Relaxed structures: Fm-3m NaBr(110) on I-42d AgAlSe2(101)

3 cells of NaBr(110) on 2 of AgAlSe2(101), with [001] along [010]; the film is strained by +1.5% and −0.7% in the plane and +0.1% along its normal. The learned potential PET-MAD placed the film on the substrate, for up to three pairs of terminations. DFT then relaxed up to 6 Å on each side of the interface, with the rest of the substrate held and the rest of the film rigid, and the same atoms of each slab alone.

The interface (16 Ag, 16 Al, 27 Br, 27 Na and 32 Se atoms), relaxed in r2SCAN+rVV10:
118
Lattice="5.9761 0 0 0 12.4091 0 0 0 53.76" pbc="T T F"
Se 3.868 2.917 7.457
Se 0.88 9.122 7.457
Ag 5.735 1.438 8.053
Ag 2.747 7.642 8.053
Ag 5.642 4.197 8.83
Ag 2.654 10.402 8.83
Se 1.631 0.427 9.318
Se 4.619 6.631 9.318
Al 3.069 2.38 9.601
Al 0.081 8.584 9.601
Se 1.736 4.245 10.38
Se 4.724 10.45 10.38
Al 2.989 6.187 11.025
Al 0.001 12.392 11.025
Se 4.474 1.778 11.48
Se 1.486 7.982 11.48
Ag 0 3.775 12.325
Ag 2.988 9.979 12.325
Se 4.264 5.686 12.98
Se 1.276 11.89 12.98
Ag 2.988 1.392 13.635
Ag 0 7.597 13.635
Se 1.494 3.408 14.48
Se 4.482 9.613 14.48
Al 2.988 5.214 14.944
Al 0 11.418 14.944
Se 4.7 0.92 15.599
Se 1.712 7.125 15.599
Al 0 2.831 16.253
Al 2.988 9.036 16.253
Se 4.482 4.637 16.717
Se 1.494 10.842 16.717
Ag 2.988 0.448 17.563
Ag 0 6.653 17.563
Se 1.276 2.359 18.217
Se 4.264 8.564 18.217
Ag 2.988 4.27 18.872
Ag 0 10.475 18.872
Se 4.482 0.082 19.718
Se 1.494 6.286 19.718
Al 0 1.887 20.182
Al 2.988 8.092 20.182
Se 4.7 3.798 20.836
Se 1.712 10.003 20.836
Al 0 5.709 21.491
Al 2.988 11.914 21.491
Se 1.494 1.311 21.955
Se 4.482 7.515 21.955
Ag 5.869 9.617 22.742
Ag 3.032 3.295 22.821
Se 1.264 5.156 23.452
Se 4.255 11.55 23.478
Ag 2.977 7.031 24.085
Ag 0.162 0.902 24.194
Se 1.577 9.189 24.766
Se 4.514 2.889 24.972
Al 2.997 11.005 25.447
Al 0.033 4.71 25.463
Se 4.742 6.661 25.992
Se 1.648 0.395 26.292
Al 5.942 8.695 26.395
Al 2.94 2.368 26.652
Se 4.493 10.405 27.168
Se 1.469 4.112 27.263
Na 3.55 7.835 28.232
Br 0.882 8.314 28.583
Br 3.944 1.788 28.855
Na 0.881 1.271 29.138
Na 0.971 5.543 29.731
Br 4.01 5.624 29.841
Br 0.985 11.662 31.393
Br 0.973 3.224 31.528
Na 3.972 11.628 31.544
Na 3.955 3.381 31.572
Na 4.098 7.338 32.007
Br 1.093 7.389 31.961
Na 0.997 1.196 33.649
Br 3.985 1.221 33.636
Na 1.03 9.591 33.693
Br 4.02 9.604 33.686
Na 1.034 5.259 33.788
Br 4.021 5.254 33.866
Br 1.019 3.268 35.848
Na 4.007 3.268 35.848
Br 1.019 7.404 35.848
Na 4.007 7.404 35.848
Br 1.019 11.54 35.848
Na 4.007 11.54 35.848
Na 1.019 1.2 37.932
Br 4.007 1.2 37.932
Na 1.019 5.336 37.932
Br 4.007 5.336 37.932
Na 1.019 9.472 37.932
Br 4.007 9.472 37.932
Br 1.019 3.268 40.017
Na 4.007 3.268 40.017
Br 1.019 7.404 40.017
Na 4.007 7.404 40.017
Br 1.019 11.54 40.017
Na 4.007 11.54 40.017
Na 1.016 1.201 42.071
Br 4.008 1.198 42.119
Na 1.016 5.337 42.071
Br 4.008 5.335 42.119
Na 1.016 9.474 42.071
Br 4.008 9.471 42.119
Br 1.021 3.269 44.155
Br 1.021 7.406 44.155
Br 1.021 11.542 44.155
Na 4.014 3.271 44.28
Na 4.014 7.407 44.28
Na 4.014 11.543 44.28
Na 1.022 1.201 46.089
Na 1.022 5.338 46.089
Na 1.022 9.474 46.089
Br 4.011 1.199 46.308
Br 4.011 5.335 46.308
Br 4.011 9.471 46.308

The strained slab of Fm-3m NaBr(110) alone (27 Br and 27 Na atoms), relaxed in r2SCAN+rVV10:
54
Lattice="5.9761 0 0 0 12.4091 0 0 0 30.24" pbc="T T F"
Br 4.003 1.189 6.744
Br 4.018 5.326 6.745
Br 4.034 9.46 6.748
Na 0.994 1.198 6.958
Na 1.024 5.333 6.958
Na 1.058 9.469 6.959
Na 4.014 3.26 8.763
Na 4.023 7.395 8.768
Na 4.019 11.532 8.764
Br 1.022 3.266 8.896
Br 1.034 7.4 8.897
Br 1.029 11.537 8.896
Br 4.017 1.194 10.937
Br 4.018 5.33 10.937
Br 4.017 9.466 10.939
Na 1.03 1.196 10.983
Na 1.029 5.333 10.983
Na 1.03 9.469 10.982
Br 1.03 3.263 13.036
Na 4.019 3.263 13.036
Br 1.03 7.399 13.036
Na 4.019 7.399 13.036
Br 1.03 11.536 13.036
Na 4.019 11.536 13.036
Na 1.03 1.195 15.121
Br 4.019 1.195 15.121
Na 1.03 5.331 15.121
Br 4.019 5.331 15.121
Na 1.03 9.468 15.121
Br 4.019 9.468 15.121
Br 1.03 3.263 17.205
Na 4.019 3.263 17.205
Br 1.03 7.399 17.205
Na 4.019 7.399 17.205
Br 1.03 11.536 17.205
Na 4.019 11.536 17.205
Na 1.027 1.196 19.259
Br 4.019 1.194 19.307
Na 1.027 5.333 19.259
Br 4.019 5.33 19.307
Na 1.027 9.469 19.259
Br 4.019 9.466 19.307
Br 1.032 3.265 21.344
Br 1.032 7.401 21.344
Br 1.032 11.537 21.344
Na 4.026 3.266 21.469
Na 4.026 7.402 21.469
Na 4.026 11.539 21.469
Na 1.034 1.197 23.277
Na 1.034 5.333 23.277
Na 1.034 9.469 23.277
Br 4.023 1.194 23.496
Br 4.023 5.33 23.496
Br 4.023 9.467 23.496

The interface (16 Ag, 16 Al, 27 Br, 27 Na and 32 Se atoms), relaxed in r2SCAN+rVV10:
118
Lattice="5.9761 0 0 0 12.4091 0 0 0 51.84" pbc="T T F"
Se 1.581 0.528 6.681
Se 4.569 6.733 6.681
Se 1.657 4.367 7.504
Se 4.645 10.572 7.504
Al 2.615 2.254 7.789
Al 5.603 8.458 7.789
Al 3.016 6.144 8.341
Al 0.028 12.348 8.341
Se 4.627 1.885 8.928
Se 1.639 8.09 8.928
Ag 0.173 3.979 9.633
Ag 3.161 10.183 9.633
Se 4.255 5.691 10.36
Se 1.267 11.896 10.36
Ag 3 1.404 10.947
Ag 0.012 7.609 10.947
Se 1.494 3.408 11.85
Se 4.482 9.613 11.85
Al 2.988 5.214 12.314
Al 0 11.418 12.314
Se 4.7 0.92 12.969
Se 1.712 7.125 12.969
Al 0 2.831 13.623
Al 2.988 9.036 13.623
Se 4.482 4.637 14.087
Se 1.494 10.842 14.087
Ag 2.988 0.448 14.933
Ag 0 6.653 14.933
Se 1.276 2.359 15.587
Se 4.264 8.564 15.587
Ag 2.988 4.27 16.242
Ag 0 10.475 16.242
Se 4.482 0.082 17.088
Se 1.494 6.286 17.088
Al 0 1.887 17.551
Al 2.988 8.092 17.551
Se 4.7 3.798 18.206
Se 1.712 10.003 18.206
Al 0 5.709 18.861
Al 2.988 11.914 18.861
Se 1.494 1.311 19.325
Se 4.482 7.515 19.325
Ag 2.988 3.326 20.17
Ag 0 9.531 20.17
Se 1.276 5.237 20.825
Se 4.264 11.442 20.825
Ag 2.909 7.194 21.426
Ag 0.148 0.821 21.576
Se 4.558 2.876 22.227
Se 1.456 9.189 22.352
Al 0.016 4.685 22.775
Al 3.001 10.952 22.8
Se 4.662 6.628 23.311
Se 1.866 0.496 23.56
Al 3.205 2.457 24.136
Al 5.926 8.514 24.107
Se 1.559 4.16 24.523
Se 4.523 10.44 24.594
Ag 2.666 6.551 24.94
Ag 5.71 0.429 25.024
Ag 2.777 9.255 26.001
Se 4.345 2.269 26.203
Se 0.717 7.758 26.16
Ag 1.158 2.467 26.604
Br 1.699 0.397 28.341
Na 4.997 4.623 28.268
Br 2.022 4.619 28.379
Na 4.685 0.462 28.48
Na 5.743 8.875 28.666
Br 2.798 8.964 28.784
Na 1.998 2.589 30.427
Br 4.993 2.595 30.446
Na 2.3 6.667 30.49
Br 5.295 6.661 30.485
Br 5.246 10.951 30.639
Na 2.221 10.962 30.662
Br 2.17 0.595 32.637
Na 5.158 0.592 32.645
Br 2.169 4.649 32.611
Na 5.157 4.653 32.595
Br 2.178 8.789 32.645
Na 5.159 8.779 32.61
Na 2.17 2.609 34.71
Br 5.158 2.609 34.71
Na 2.17 6.746 34.71
Br 5.158 6.746 34.71
Na 2.17 10.882 34.71
Br 5.158 10.882 34.71
Br 2.17 0.541 36.795
Na 5.158 0.541 36.795
Br 2.17 4.678 36.795
Na 5.158 4.678 36.795
Br 2.17 8.814 36.795
Na 5.158 8.814 36.795
Na 2.17 2.609 38.879
Br 5.158 2.609 38.879
Na 2.17 6.746 38.879
Br 5.158 6.746 38.879
Na 2.17 10.882 38.879
Br 5.158 10.882 38.879
Na 5.154 0.542 40.933
Na 5.154 4.679 40.933
Na 5.154 8.815 40.933
Br 2.17 0.54 40.981
Br 2.17 4.676 40.981
Br 2.17 8.813 40.981
Br 5.16 2.611 43.018
Br 5.16 6.747 43.018
Br 5.16 10.884 43.018
Na 2.177 2.612 43.143
Na 2.177 6.748 43.143
Na 2.177 10.885 43.143
Na 5.161 0.543 44.951
Na 5.161 4.679 44.951
Na 5.161 8.816 44.951
Br 2.174 0.54 45.17
Br 2.174 4.676 45.17
Br 2.174 8.813 45.17
